Relaxed structures from a DFT study of these cases:
- atomic C on the Si-terminated NbSi2(10-12) surface; 1.0 C atoms/nm²
- subsurface interstitial C under the Si-terminated NbSi2(10-12) surface; 1.0 C atoms/nm²
- inward diffusion of C at the Si-terminated NbSi2(10-12) surface; 1.0 C atoms/nm²
- outward diffusion of C at the Si-terminated NbSi2(10-12) surface; 1.0 C atoms/nm²
- the transition state for diffusion of C into the Si-terminated NbSi2(10-12) surface; 1.0 C atoms/nm²

They can include metastable forms, forms that only their symmetry keeps from distorting, and reference structures, such as a clean host or a free molecule. Many lattices were held, and may come from another functional. Learned potentials proposed many of the starting structures, and made any amorphous part.

A slab (1 C, 24 Nb and 52 Si atoms), relaxed in rev-vdW-DF2 with the first 24 atoms held:
77
Lattice="9.6135 0 0 0 10.6258 0 0 0 23.9" pbc="T T F"
Si 1.15 6.619 5.537
Si 5.957 6.619 5.537
Si 3.553 10.208 5.5
Si 8.36 10.208 5.5
Si 2.403 2.51 5.987
Si 7.21 2.51 5.987
Si 3.657 5.579 6.362
Si 8.464 5.579 6.362
Nb 1.202 9.098 6.381
Nb 6.008 9.098 6.381
Nb 0 1.47 6.812
Nb 4.807 1.47 6.812
Nb 1.202 4.468 7.243
Nb 6.008 4.468 7.243
Si 3.657 7.987 7.262
Si 8.464 7.987 7.262
Si 2.403 0.43 7.637
Si 7.21 0.43 7.637
Si 3.553 3.358 8.124
Si 8.36 3.358 8.124
Si 1.15 6.947 8.087
Si 5.957 6.947 8.087
Si 0 9.874 8.573
Si 4.807 9.874 8.573
Si 1.254 2.301 8.93
Si 6.065 2.302 8.906
Nb 3.589 5.832 8.977
Nb 8.402 5.834 8.98
Nb 2.39 8.825 9.419
Nb 7.199 8.822 9.424
Nb 3.6 1.198 9.843
Nb 8.404 1.197 9.845
Si 1.232 4.722 9.825
Si 6.057 4.714 9.821
Si 4.798 7.805 10.21
Si 9.603 7.807 10.226
Si 1.128 0.087 10.738
Si 5.936 0.077 10.736
Si 3.53 3.692 10.655
Si 8.37 3.691 10.688
Si 2.369 6.628 11.144
Si 7.187 6.619 11.153
Nb 6.047 2.555 11.506
Nb 1.188 2.577 11.561
Si 3.648 9.661 11.579
Si 8.459 9.691 11.579
Nb 4.796 5.617 11.953
Nb 9.61 5.606 11.982
Si 3.608 1.428 12.434
Nb 1.175 8.567 12.436
Nb 5.982 8.571 12.423
Si 8.458 1.471 12.462
Si 2.345 4.566 12.788
Si 7.201 4.57 12.787
Si 3.526 7.455 13.28
Si 8.33 7.463 13.276
Si 1.184 0.405 13.385
Si 5.995 0.393 13.377
Si 4.67 3.438 13.357
Si 9.584 3.325 13.804
Nb 3.583 9.933 14.173
Nb 8.385 9.927 14.169
Si 5.977 6.44 14.275
Si 1.191 6.476 14.317
Nb 2.444 2.397 14.541
Nb 7.118 2.38 14.529
Nb 3.623 5.227 14.953
Nb 8.386 5.296 14.966
Si 6.039 8.886 15.072
Si 1.213 8.951 15.074
C 4.819 3.149 15.189
Si 0.023 1.358 15.323
Si 4.892 1.222 15.465
Si 1.142 4.397 15.705
Si 3.958 7.693 15.679
Si 8.711 7.733 15.681
Si 6.027 4.523 15.921

A slab (1 C, 24 Nb and 52 Si atoms), relaxed in rev-vdW-DF2 with the first 24 atoms held:
77
Lattice="9.6135 0 0 0 10.6258 0 0 0 23.9" pbc="T T F"
Si 1.15 6.619 5.537
Si 5.957 6.619 5.537
Si 3.553 10.208 5.5
Si 8.36 10.208 5.5
Si 2.403 2.51 5.987
Si 7.21 2.51 5.987
Si 3.657 5.579 6.362
Si 8.464 5.579 6.362
Nb 1.202 9.098 6.381
Nb 6.008 9.098 6.381
Nb 0 1.47 6.812
Nb 4.807 1.47 6.812
Nb 1.202 4.468 7.243
Nb 6.008 4.468 7.243
Si 3.657 7.987 7.262
Si 8.464 7.987 7.262
Si 2.403 0.43 7.637
Si 7.21 0.43 7.637
Si 3.553 3.358 8.124
Si 8.36 3.358 8.124
Si 1.15 6.947 8.087
Si 5.957 6.947 8.087
Si 0 9.874 8.573
Si 4.807 9.874 8.573
Si 1.254 2.309 8.932
Si 6.06 2.307 8.929
Nb 3.591 5.837 8.978
Nb 8.4 5.836 8.974
Nb 2.392 8.823 9.415
Nb 7.201 8.824 9.409
Nb 3.604 1.203 9.83
Nb 8.409 1.195 9.842
Si 1.244 4.716 9.826
Si 6.048 4.721 9.824
Si 4.8 7.801 10.214
Si 9.606 7.799 10.225
Si 1.144 0.097 10.703
Si 5.951 0.095 10.719
Si 3.552 3.698 10.693
Si 8.358 3.686 10.699
Si 2.374 6.623 11.156
Si 7.193 6.613 11.152
Nb 6.002 2.591 11.538
Nb 1.201 2.586 11.564
Si 3.654 9.692 11.56
Si 8.445 9.671 11.58
Nb 0.003 5.594 11.975
Nb 4.811 5.612 11.97
Si 3.675 1.472 12.426
Si 8.448 1.471 12.439
Nb 1.193 8.569 12.42
Nb 5.99 8.573 12.397
Si 2.389 4.57 12.801
Si 7.195 4.579 12.787
Si 1.184 0.425 13.244
Si 5.965 0.398 13.31
Si 3.546 7.484 13.252
Si 8.346 7.465 13.276
Si 0.016 3.348 13.799
Si 4.803 3.375 13.776
Nb 3.59 9.938 14.157
Nb 8.4 9.997 14.203
Si 1.177 6.465 14.298
Si 5.995 6.475 14.303
Nb 2.443 2.368 14.494
Nb 7.204 2.319 14.568
Nb 3.601 5.316 14.945
Nb 8.409 5.303 14.93
Si 5.979 8.891 15.022
Si 1.188 9.005 15.094
Si 4.83 1.386 15.284
C 8.475 1.063 15.512
Si 0.676 0.856 15.61
Si 1.179 4.401 15.709
Si 5.971 4.418 15.714
Si 8.719 7.732 15.687
Si 3.683 7.755 15.661

A slab (1 C, 24 Nb and 52 Si atoms), relaxed in rev-vdW-DF2 with the first 24 atoms held:
77
Lattice="9.6135 0 0 0 10.6258 0 0 0 23.9" pbc="T T F"
Si 1.15 6.619 5.537
Si 5.957 6.619 5.537
Si 3.553 10.208 5.5
Si 8.36 10.208 5.5
Si 2.403 2.51 5.987
Si 7.21 2.51 5.987
Si 3.657 5.579 6.362
Si 8.464 5.579 6.362
Nb 1.202 9.098 6.381
Nb 6.008 9.098 6.381
Nb 0 1.47 6.812
Nb 4.807 1.47 6.812
Nb 1.202 4.468 7.243
Nb 6.008 4.468 7.243
Si 3.657 7.987 7.262
Si 8.464 7.987 7.262
Si 2.403 0.43 7.637
Si 7.21 0.43 7.637
Si 3.553 3.358 8.124
Si 8.36 3.358 8.124
Si 1.15 6.947 8.087
Si 5.957 6.947 8.087
Si 0 9.874 8.573
Si 4.807 9.874 8.573
Si 1.257 2.315 8.93
Si 6.056 2.309 8.935
Nb 3.594 5.834 8.982
Nb 8.398 5.835 8.978
Nb 2.4 8.812 9.413
Nb 7.201 8.828 9.414
Nb 3.603 1.202 9.83
Nb 8.405 1.199 9.843
Si 1.238 4.723 9.828
Si 6.048 4.725 9.831
Si 4.805 7.801 10.222
Si 9.603 7.799 10.222
Si 1.152 0.101 10.622
Si 5.95 0.102 10.729
Si 3.55 3.695 10.695
Si 8.355 3.692 10.698
Si 2.382 6.607 11.155
Si 7.194 6.629 11.163
Nb 1.203 2.572 11.579
Nb 6.004 2.597 11.569
Si 3.666 9.686 11.556
Si 8.46 9.692 11.573
Nb 4.804 5.602 11.991
Nb 9.605 5.609 11.972
Si 3.686 1.468 12.432
Nb 1.209 8.561 12.402
Nb 6.001 8.584 12.409
Si 8.446 1.481 12.45
Si 2.389 4.554 12.821
Si 7.187 4.571 12.813
Si 1.142 0.398 13.082
Si 3.542 7.486 13.269
Si 8.348 7.5 13.306
Si 5.998 0.399 13.373
Si 4.756 3.343 13.82
Si 9.583 3.386 13.752
Nb 3.572 9.966 14.146
Si 1.192 6.446 14.248
Nb 8.48 10.003 14.179
Si 5.994 6.522 14.296
Nb 2.338 2.235 14.528
Nb 7.177 2.394 14.522
Nb 8.432 5.351 14.934
C 0.94 0.366 15.003
Nb 3.591 5.336 14.961
Si 6.029 9.007 15.04
Si 1.235 9.036 15.056
Si 4.864 1.363 15.348
Si 9.489 1.764 15.673
Si 1.184 4.337 15.714
Si 5.973 4.462 15.697
Si 3.851 7.781 15.678
Si 8.861 7.769 15.704

A slab (1 C, 24 Nb and 52 Si atoms), relaxed in rev-vdW-DF2 with the first 24 atoms held:
77
Lattice="9.6135 0 0 0 10.6258 0 0 0 23.9" pbc="T T F"
Si 1.15 6.619 5.537
Si 5.957 6.619 5.537
Si 3.553 10.208 5.5
Si 8.36 10.208 5.5
Si 2.403 2.51 5.987
Si 7.21 2.51 5.987
Si 3.657 5.579 6.362
Si 8.464 5.579 6.362
Nb 1.202 9.098 6.381
Nb 6.008 9.098 6.381
Nb 0 1.47 6.812
Nb 4.807 1.47 6.812
Nb 1.202 4.468 7.243
Nb 6.008 4.468 7.243
Si 3.657 7.987 7.262
Si 8.464 7.987 7.262
Si 2.403 0.43 7.637
Si 7.21 0.43 7.637
Si 3.553 3.358 8.124
Si 8.36 3.358 8.124
Si 1.15 6.947 8.087
Si 5.957 6.947 8.087
Si 0 9.874 8.573
Si 4.807 9.874 8.573
Si 1.252 2.304 8.935
Si 6.062 2.305 8.926
Nb 3.599 5.839 8.985
Nb 8.402 5.829 8.984
Nb 2.396 8.821 9.424
Nb 7.197 8.822 9.418
Nb 3.6 1.197 9.842
Nb 8.403 1.199 9.837
Si 1.252 4.716 9.814
Si 6.037 4.705 9.819
Si 0.001 7.807 10.184
Si 4.812 7.818 10.253
Si 1.15 0.111 10.713
Si 5.954 0.092 10.677
Si 3.547 3.692 10.699
Si 8.337 3.686 10.683
Si 7.144 6.628 11.111
Si 2.386 6.609 11.17
Si 8.46 9.727 11.542
Nb 1.178 2.594 11.567
Nb 5.987 2.587 11.566
Si 3.662 9.702 11.577
Nb 0.019 5.54 11.968
Nb 4.81 5.618 11.968
Si 3.625 1.496 12.444
Nb 1.195 8.581 12.387
Si 8.462 1.48 12.452
Nb 6.026 8.588 12.497
Si 7.169 4.535 12.809
Si 2.4 4.565 12.817
Si 8.492 7.512 12.945
Si 5.881 0.481 13.149
Si 1.136 0.399 13.344
Si 3.562 7.506 13.257
Si 9.562 3.337 13.806
Si 4.784 3.376 13.772
Nb 8.323 9.865 14.174
Nb 3.546 9.96 14.197
Si 5.889 6.404 14.304
Si 1.156 6.531 14.355
Nb 7.175 2.278 14.55
Nb 2.365 2.362 14.516
C 7.413 7.563 14.461
Nb 8.365 5.374 14.88
Nb 3.589 5.32 14.986
Si 1.152 8.939 15.017
Si 0.033 1.323 15.342
Si 5.972 10.146 15.315
Si 4.698 1.562 15.472
Si 3.685 7.774 15.649
Si 5.982 4.334 15.721
Si 1.13 4.422 15.682
Si 8.725 7.749 15.942

A slab (1 C, 24 Nb and 52 Si atoms), relaxed in rev-vdW-DF2 with the first 24 atoms held:
77
Lattice="9.6135 0 0 0 10.6258 0 0 0 23.9" pbc="T T F"
Si 1.15 6.619 5.537
Si 5.957 6.619 5.537
Si 3.553 10.208 5.5
Si 8.36 10.208 5.5
Si 2.403 2.51 5.987
Si 7.21 2.51 5.987
Si 3.657 5.579 6.362
Si 8.464 5.579 6.362
Nb 1.202 9.098 6.381
Nb 6.008 9.098 6.381
Nb 0 1.47 6.812
Nb 4.807 1.47 6.812
Nb 1.202 4.468 7.243
Nb 6.008 4.468 7.243
Si 3.657 7.987 7.262
Si 8.464 7.987 7.262
Si 2.403 0.43 7.637
Si 7.21 0.43 7.637
Si 3.553 3.358 8.124
Si 8.36 3.358 8.124
Si 1.15 6.947 8.087
Si 5.957 6.947 8.087
Si 0 9.874 8.573
Si 4.807 9.874 8.573
Si 1.256 2.306 8.916
Si 6.059 2.303 8.934
Nb 3.593 5.836 8.979
Nb 8.399 5.835 8.978
Nb 2.397 8.816 9.419
Nb 7.202 8.821 9.423
Nb 3.593 1.195 9.842
Nb 8.412 1.194 9.841
Si 1.244 4.722 9.815
Si 6.049 4.717 9.826
Si 4.792 7.809 10.227
Si 9.608 7.806 10.235
Si 1.147 0.079 10.725
Si 5.94 0.09 10.736
Si 3.566 3.692 10.676
Si 8.344 3.693 10.676
Si 2.371 6.636 11.151
Si 7.189 6.621 11.163
Nb 1.202 2.592 11.527
Nb 6.004 2.58 11.557
Si 3.636 9.69 11.585
Si 8.457 9.696 11.571
Nb 4.803 5.609 11.972
Nb 9.607 5.596 11.957
Si 3.662 1.478 12.435
Si 8.44 1.48 12.429
Nb 5.988 8.567 12.429
Nb 1.173 8.574 12.481
Si 2.411 4.552 12.77
Si 7.185 4.559 12.797
Si 1.06 0.662 13.288
Si 3.53 7.447 13.297
Si 8.36 7.449 13.291
Si 5.988 0.367 13.361
Si 9.598 3.395 13.704
Si 4.814 3.319 13.794
Si 1.164 6.338 14.233
Nb 3.496 9.918 14.174
Nb 8.481 9.915 14.156
Si 5.961 6.453 14.299
C 1.197 9.806 14.333
Nb 7.211 2.328 14.522
Nb 2.419 2.399 14.528
Nb 3.595 5.262 14.942
Nb 8.376 5.255 14.967
Si 5.969 8.907 15.065
Si 4.833 1.303 15.321
Si 0.005 1.723 15.476
Si 1.129 8.436 15.5
Si 1.132 4.345 15.73
Si 5.947 4.363 15.709
Si 3.845 7.679 15.73
Si 8.3 7.678 15.736

A slab (1 C, 24 Nb and 52 Si atoms), relaxed in rev-vdW-DF2 with the first 24 atoms held:
77
Lattice="9.6135 0 0 0 10.6258 0 0 0 23.9" pbc="T T F"
Si 1.15 6.619 5.537
Si 5.957 6.619 5.537
Si 3.553 10.208 5.5
Si 8.36 10.208 5.5
Si 2.403 2.51 5.987
Si 7.21 2.51 5.987
Si 3.657 5.579 6.362
Si 8.464 5.579 6.362
Nb 1.202 9.098 6.381
Nb 6.008 9.098 6.381
Nb 0 1.47 6.812
Nb 4.807 1.47 6.812
Nb 1.202 4.468 7.243
Nb 6.008 4.468 7.243
Si 3.657 7.987 7.262
Si 8.464 7.987 7.262
Si 2.403 0.43 7.637
Si 7.21 0.43 7.637
Si 3.553 3.358 8.124
Si 8.36 3.358 8.124
Si 1.15 6.947 8.087
Si 5.957 6.947 8.087
Si 0 9.874 8.573
Si 4.807 9.874 8.573
Si 1.248 2.297 8.935
Si 6.058 2.304 8.935
Nb 3.599 5.831 8.98
Nb 8.4 5.833 8.983
Nb 2.389 8.825 9.415
Nb 7.197 8.823 9.419
Nb 3.595 1.196 9.838
Nb 8.406 1.195 9.836
Si 1.243 4.702 9.822
Si 6.055 4.714 9.819
Si 4.806 7.812 10.212
Si 9.601 7.807 10.223
Si 1.141 0.096 10.732
Si 5.956 0.107 10.71
Si 3.534 3.685 10.68
Si 8.353 3.682 10.689
Si 2.358 6.623 11.111
Si 7.176 6.626 11.153
Si 3.652 9.723 11.549
Nb 1.193 2.585 11.573
Nb 5.99 2.593 11.569
Si 8.468 9.699 11.569
Nb 9.602 5.608 11.947
Nb 4.804 5.563 11.972
Si 8.469 1.488 12.44
Nb 1.209 8.564 12.417
Nb 6.012 8.592 12.434
Si 3.659 1.47 12.456
Si 2.379 4.54 12.805
Si 7.218 4.538 12.802
Si 3.67 7.514 13.055
Si 1.155 0.404 13.333
Si 5.962 0.435 13.283
Si 8.339 7.465 13.278
Si 9.609 3.33 13.823
Si 4.763 3.36 13.82
Si 6.044 6.487 14.219
Nb 3.542 9.878 14.163
Nb 8.389 9.917 14.172
Si 1.065 6.29 14.251
C 2.336 7.677 14.377
Nb 2.405 2.321 14.543
Nb 7.189 2.346 14.516
Nb 3.571 5.433 14.893
Nb 8.41 5.301 14.976
Si 1.24 9.15 15.163
Si 6.015 9.245 15.153
Si 0.027 1.347 15.338
Si 4.861 1.275 15.325
Si 5.962 4.416 15.674
Si 8.684 7.741 15.681
Si 1.186 4.33 15.755
Si 4.673 7.54 15.982

A slab (1 C, 24 Nb and 52 Si atoms), relaxed in rev-vdW-DF2 with the first 24 atoms held:
77
Lattice="9.6135 0 0 0 10.6258 0 0 0 23.9" pbc="T T F"
Si 1.15 6.619 5.537
Si 5.957 6.619 5.537
Si 3.553 10.208 5.5
Si 8.36 10.208 5.5
Si 2.403 2.51 5.987
Si 7.21 2.51 5.987
Si 3.657 5.579 6.362
Si 8.464 5.579 6.362
Nb 1.202 9.098 6.381
Nb 6.008 9.098 6.381
Nb 0 1.47 6.812
Nb 4.807 1.47 6.812
Nb 1.202 4.468 7.243
Nb 6.008 4.468 7.243
Si 3.657 7.987 7.262
Si 8.464 7.987 7.262
Si 2.403 0.43 7.637
Si 7.21 0.43 7.637
Si 3.553 3.358 8.124
Si 8.36 3.358 8.124
Si 1.15 6.947 8.087
Si 5.957 6.947 8.087
Si 0 9.874 8.573
Si 4.807 9.874 8.573
Si 1.253 2.3 8.932
Si 6.063 2.296 8.932
Nb 3.593 5.834 8.962
Nb 8.401 5.833 8.983
Nb 2.394 8.827 9.423
Nb 7.196 8.83 9.421
Nb 3.599 1.19 9.836
Nb 8.401 1.198 9.841
Si 1.241 4.719 9.822
Si 6.06 4.702 9.801
Si 4.807 7.805 10.229
Si 9.597 7.811 10.218
Si 1.137 0.108 10.721
Si 5.941 0.084 10.747
Si 3.529 3.667 10.666
Si 8.369 3.695 10.703
Si 2.37 6.626 11.137
Si 7.175 6.624 11.16
Nb 1.2 2.594 11.556
Nb 6.01 2.59 11.553
Si 3.649 9.704 11.575
Si 8.446 9.701 11.584
Nb 4.779 5.577 11.908
Nb 0.009 5.627 11.968
Si 3.668 1.505 12.438
Si 8.48 1.498 12.441
Nb 1.164 8.584 12.412
Nb 5.96 8.533 12.525
Si 2.38 4.572 12.793
Si 7.223 4.564 12.807
Si 1.183 0.431 13.319
Si 5.997 0.439 13.326
Si 8.341 7.472 13.293
Si 3.466 7.561 13.267
C 5.163 6.657 13.622
Si 0.008 3.355 13.807
Si 4.816 3.369 13.777
Nb 8.399 9.948 14.184
Nb 3.588 9.993 14.179
Si 1.176 6.526 14.29
Nb 2.417 2.383 14.517
Nb 7.226 2.369 14.539
Nb 3.672 5.405 14.873
Nb 8.439 5.337 14.98
Si 6.212 6.82 15.138
Si 1.19 9.055 15.052
Si 5.979 9.262 15.196
Si 0.104 1.34 15.332
Si 4.878 1.386 15.338
Si 1.227 4.445 15.672
Si 6.019 4.38 15.697
Si 8.824 7.762 15.707
Si 3.363 7.859 15.699

A slab (1 C, 24 Nb and 52 Si atoms), relaxed in rev-vdW-DF2 with the first 24 atoms held:
77
Lattice="9.6135 0 0 0 10.6258 0 0 0 23.9" pbc="T T F"
Si 1.15 6.619 5.537
Si 5.957 6.619 5.537
Si 3.553 10.208 5.5
Si 8.36 10.208 5.5
Si 2.403 2.51 5.987
Si 7.21 2.51 5.987
Si 3.657 5.579 6.362
Si 8.464 5.579 6.362
Nb 1.202 9.098 6.381
Nb 6.008 9.098 6.381
Nb 0 1.47 6.812
Nb 4.807 1.47 6.812
Nb 1.202 4.468 7.243
Nb 6.008 4.468 7.243
Si 3.657 7.987 7.262
Si 8.464 7.987 7.262
Si 2.403 0.43 7.637
Si 7.21 0.43 7.637
Si 3.553 3.358 8.124
Si 8.36 3.358 8.124
Si 1.15 6.947 8.087
Si 5.957 6.947 8.087
Si 0 9.874 8.573
Si 4.807 9.874 8.573
Si 1.261 2.322 8.931
Si 6.055 2.309 8.928
Nb 3.596 5.836 8.983
Nb 8.41 5.837 8.976
Nb 2.395 8.826 9.436
Nb 7.194 8.823 9.394
Nb 3.602 1.198 9.848
Nb 8.394 1.204 9.817
Si 1.256 4.713 9.833
Si 6.065 4.719 9.826
Si 0.006 7.819 10.235
Si 4.796 7.809 10.224
Si 1.166 0.135 10.647
Si 5.935 0.096 10.724
Si 3.57 3.693 10.695
Si 8.377 3.694 10.684
Si 2.388 6.64 11.168
Si 7.215 6.614 11.159
Nb 6.018 2.582 11.546
Si 8.373 9.677 11.515
Nb 1.234 2.538 11.591
Si 3.66 9.696 11.608
Nb 0.026 5.607 11.975
Nb 4.828 5.613 11.978
Si 8.524 1.485 12.412
Nb 6.007 8.566 12.4
C 0.575 0.281 12.543
Si 3.679 1.473 12.478
Nb 1.18 8.649 12.453
Si 2.433 4.557 12.785
Si 7.225 4.556 12.797
Si 6.054 0.394 13.343
Si 3.557 7.464 13.28
Si 8.379 7.465 13.269
Si 0.075 3.368 13.772
Si 4.874 3.35 13.797
Nb 8.503 9.935 14.084
Si 1.366 0.205 14.23
Si 1.239 6.402 14.246
Nb 3.736 9.899 14.23
Si 6.025 6.469 14.305
Nb 7.288 2.35 14.498
Nb 2.502 2.42 14.601
Nb 3.647 5.29 14.944
Nb 8.45 5.299 14.939
Si 6.09 8.909 15.022
Si 1.196 8.663 15.182
Si 4.964 1.366 15.332
Si 9.601 1.654 15.541
Si 6.031 4.396 15.701
Si 3.754 7.708 15.717
Si 8.446 7.752 15.697
Si 1.192 4.395 15.752

A slab (1 C, 24 Nb and 52 Si atoms), relaxed in rev-vdW-DF2 with the first 24 atoms held:
77
Lattice="9.6135 0 0 0 10.6258 0 0 0 23.9" pbc="T T F"
Si 1.15 6.619 5.537
Si 5.957 6.619 5.537
Si 3.553 10.208 5.5
Si 8.36 10.208 5.5
Si 2.403 2.51 5.987
Si 7.21 2.51 5.987
Si 3.657 5.579 6.362
Si 8.464 5.579 6.362
Nb 1.202 9.098 6.381
Nb 6.008 9.098 6.381
Nb 0 1.47 6.812
Nb 4.807 1.47 6.812
Nb 1.202 4.468 7.243
Nb 6.008 4.468 7.243
Si 3.657 7.987 7.262
Si 8.464 7.987 7.262
Si 2.403 0.43 7.637
Si 7.21 0.43 7.637
Si 3.553 3.358 8.124
Si 8.36 3.358 8.124
Si 1.15 6.947 8.087
Si 5.957 6.947 8.087
Si 0 9.874 8.573
Si 4.807 9.874 8.573
Si 1.266 2.287 8.94
Si 6.07 2.301 8.946
Nb 3.638 5.81 8.943
Nb 8.377 5.798 8.945
Nb 7.188 8.852 9.444
Nb 2.357 8.761 9.506
Nb 8.417 1.218 9.846
Si 1.244 4.68 9.791
Si 6.065 4.726 9.842
Nb 3.605 1.199 9.853
Si 9.443 7.829 10.004
Si 4.792 7.808 10.264
Si 3.618 3.683 10.712
Si 8.392 3.72 10.716
Si 1.144 0.118 10.771
Si 5.937 0.125 10.757
Si 2.57 6.377 11.143
C 1.208 7.557 11.119
Si 7.219 6.654 11.162
Nb 1.236 2.619 11.573
Nb 6.035 2.62 11.584
Si 3.668 9.733 11.635
Si 8.447 9.753 11.608
Nb 0.08 5.709 11.939
Nb 4.851 5.641 12.03
Nb 6.006 8.605 12.448
Si 3.705 1.507 12.484
Si 8.487 1.536 12.467
Si 7.247 4.588 12.827
Nb 1.154 8.673 12.806
Si 2.449 4.543 12.86
Si 1.159 0.584 13.314
Si 8.269 7.49 13.341
Si 6.009 0.448 13.376
Si 3.537 7.498 13.406
Si 0.04 3.415 13.813
Si 4.857 3.365 13.847
Nb 3.629 9.998 14.221
Nb 8.402 10.018 14.176
Si 1.315 6.402 14.29
Si 6.028 6.537 14.347
Nb 2.451 2.383 14.577
Nb 7.256 2.401 14.553
Nb 3.668 5.319 15.007
Nb 8.475 5.363 14.952
Si 6.089 9.04 15.098
Si 0.048 1.424 15.417
Si 4.944 1.385 15.385
Si 1.253 9.803 15.387
Si 9.351 7.88 15.484
Si 6.065 4.473 15.723
Si 1.212 4.415 15.757
Si 4.071 7.773 15.753

A slab (1 C, 24 Nb and 52 Si atoms), relaxed in rev-vdW-DF2 with the first 24 atoms held:
77
Lattice="9.6135 0 0 0 10.6258 0 0 0 23.9" pbc="T T F"
Si 1.15 6.619 5.537
Si 5.957 6.619 5.537
Si 3.553 10.208 5.5
Si 8.36 10.208 5.5
Si 2.403 2.51 5.987
Si 7.21 2.51 5.987
Si 3.657 5.579 6.362
Si 8.464 5.579 6.362
Nb 1.202 9.098 6.381
Nb 6.008 9.098 6.381
Nb 0 1.47 6.812
Nb 4.807 1.47 6.812
Nb 1.202 4.468 7.243
Nb 6.008 4.468 7.243
Si 3.657 7.987 7.262
Si 8.464 7.987 7.262
Si 2.403 0.43 7.637
Si 7.21 0.43 7.637
Si 3.553 3.358 8.124
Si 8.36 3.358 8.124
Si 1.15 6.947 8.087
Si 5.957 6.947 8.087
Si 0 9.874 8.573
Si 4.807 9.874 8.573
Si 1.247 2.248 8.941
Si 6.077 2.303 8.927
Nb 3.593 5.813 9.01
Nb 8.394 5.843 8.981
Nb 2.388 8.835 9.413
Nb 7.199 8.831 9.418
Si 1.003 4.614 9.728
Nb 3.576 1.18 9.847
Nb 8.398 1.2 9.843
Si 6.081 4.741 9.826
Si 4.823 7.817 10.211
Si 9.601 7.815 10.225
Si 3.799 3.595 10.589
Si 1.124 0.104 10.748
Si 5.942 0.106 10.732
Si 8.344 3.69 10.729
C 2.409 4.897 11.113
Si 7.202 6.615 11.174
Si 2.516 6.87 11.172
Nb 1.202 2.627 11.559
Nb 6.019 2.595 11.58
Si 3.66 9.705 11.575
Si 8.448 9.702 11.568
Nb 0.037 5.61 12
Nb 4.796 5.623 11.974
Nb 1.154 8.579 12.441
Nb 5.992 8.575 12.413
Si 3.67 1.488 12.466
Si 8.486 1.489 12.45
Si 7.189 4.583 12.823
Si 2.204 4.534 13.091
Si 1.17 0.419 13.339
Si 3.56 7.469 13.328
Si 8.333 7.462 13.291
Si 5.976 0.399 13.367
Si 4.795 3.339 13.831
Si 9.586 3.321 13.855
Nb 8.389 9.934 14.143
Nb 3.574 9.932 14.153
Si 5.996 6.492 14.307
Si 1.157 6.514 14.369
Nb 7.206 2.344 14.527
Nb 2.399 2.334 14.551
Nb 3.615 5.335 14.969
Nb 8.404 5.32 14.961
Si 6.011 8.966 15.039
Si 1.194 9.007 15.075
Si 0.069 1.288 15.35
Si 4.865 1.335 15.345
Si 5.994 4.417 15.705
Si 3.865 7.773 15.71
Si 8.699 7.76 15.695
Si 1.164 4.401 15.751

A slab (1 C, 24 Nb and 52 Si atoms), relaxed in rev-vdW-DF2 with the first 24 atoms held:
77
Lattice="9.6135 0 0 0 10.6258 0 0 0 23.9" pbc="T T F"
Si 1.15 6.619 5.537
Si 5.957 6.619 5.537
Si 3.553 10.208 5.5
Si 8.36 10.208 5.5
Si 2.403 2.51 5.987
Si 7.21 2.51 5.987
Si 3.657 5.579 6.362
Si 8.464 5.579 6.362
Nb 1.202 9.098 6.381
Nb 6.008 9.098 6.381
Nb 0 1.47 6.812
Nb 4.807 1.47 6.812
Nb 1.202 4.468 7.243
Nb 6.008 4.468 7.243
Si 3.657 7.987 7.262
Si 8.464 7.987 7.262
Si 2.403 0.43 7.637
Si 7.21 0.43 7.637
Si 3.553 3.358 8.124
Si 8.36 3.358 8.124
Si 1.15 6.947 8.087
Si 5.957 6.947 8.087
Si 0 9.874 8.573
Si 4.807 9.874 8.573
Si 6.08 2.326 8.91
Si 1.28 2.359 8.896
Nb 3.568 5.835 8.987
Nb 8.391 5.836 8.985
Nb 7.186 8.802 9.408
Nb 2.374 8.819 9.518
Nb 8.434 1.187 9.841
Nb 3.664 1.251 9.771
Si 1.22 4.734 9.836
Si 6.034 4.726 9.824
Si 4.78 7.761 10.231
Si 9.583 7.775 10.292
Si 1.259 0.275 10.529
Si 6.053 0.15 10.649
Si 3.537 3.699 10.677
Si 8.336 3.678 10.684
Si 7.147 6.594 11.149
Si 2.324 6.575 11.19
Si 3.896 9.833 11.405
Nb 6.005 2.594 11.545
Nb 1.178 2.604 11.556
Si 8.385 9.633 11.558
C 2.052 9.732 11.909
Nb 9.561 5.529 12.007
Nb 4.77 5.569 11.977
Si 8.468 1.446 12.433
Si 3.692 1.558 12.399
Nb 5.925 8.555 12.427
Si 2.407 4.471 12.827
Si 7.163 4.512 12.831
Nb 0.911 8.301 12.776
Si 1.097 0.412 13.209
Si 5.948 0.42 13.226
Si 8.065 7.338 13.392
Si 3.421 7.36 13.362
Si 4.798 3.282 13.826
Si 9.599 3.293 13.806
Nb 3.472 9.899 13.953
Nb 8.337 9.895 14.096
Si 1.241 6.204 14.318
Si 5.918 6.38 14.255
Nb 2.383 2.235 14.507
Nb 7.203 2.269 14.522
Nb 3.607 5.226 14.98
Nb 8.397 5.234 14.97
Si 5.903 9.228 15.094
Si 4.86 1.171 15.309
Si 1.187 9.599 15.288
Si 9.612 1.274 15.402
Si 9.264 7.746 15.504
Si 6.005 4.34 15.727
Si 4.14 7.71 15.682
Si 1.157 4.23 15.779
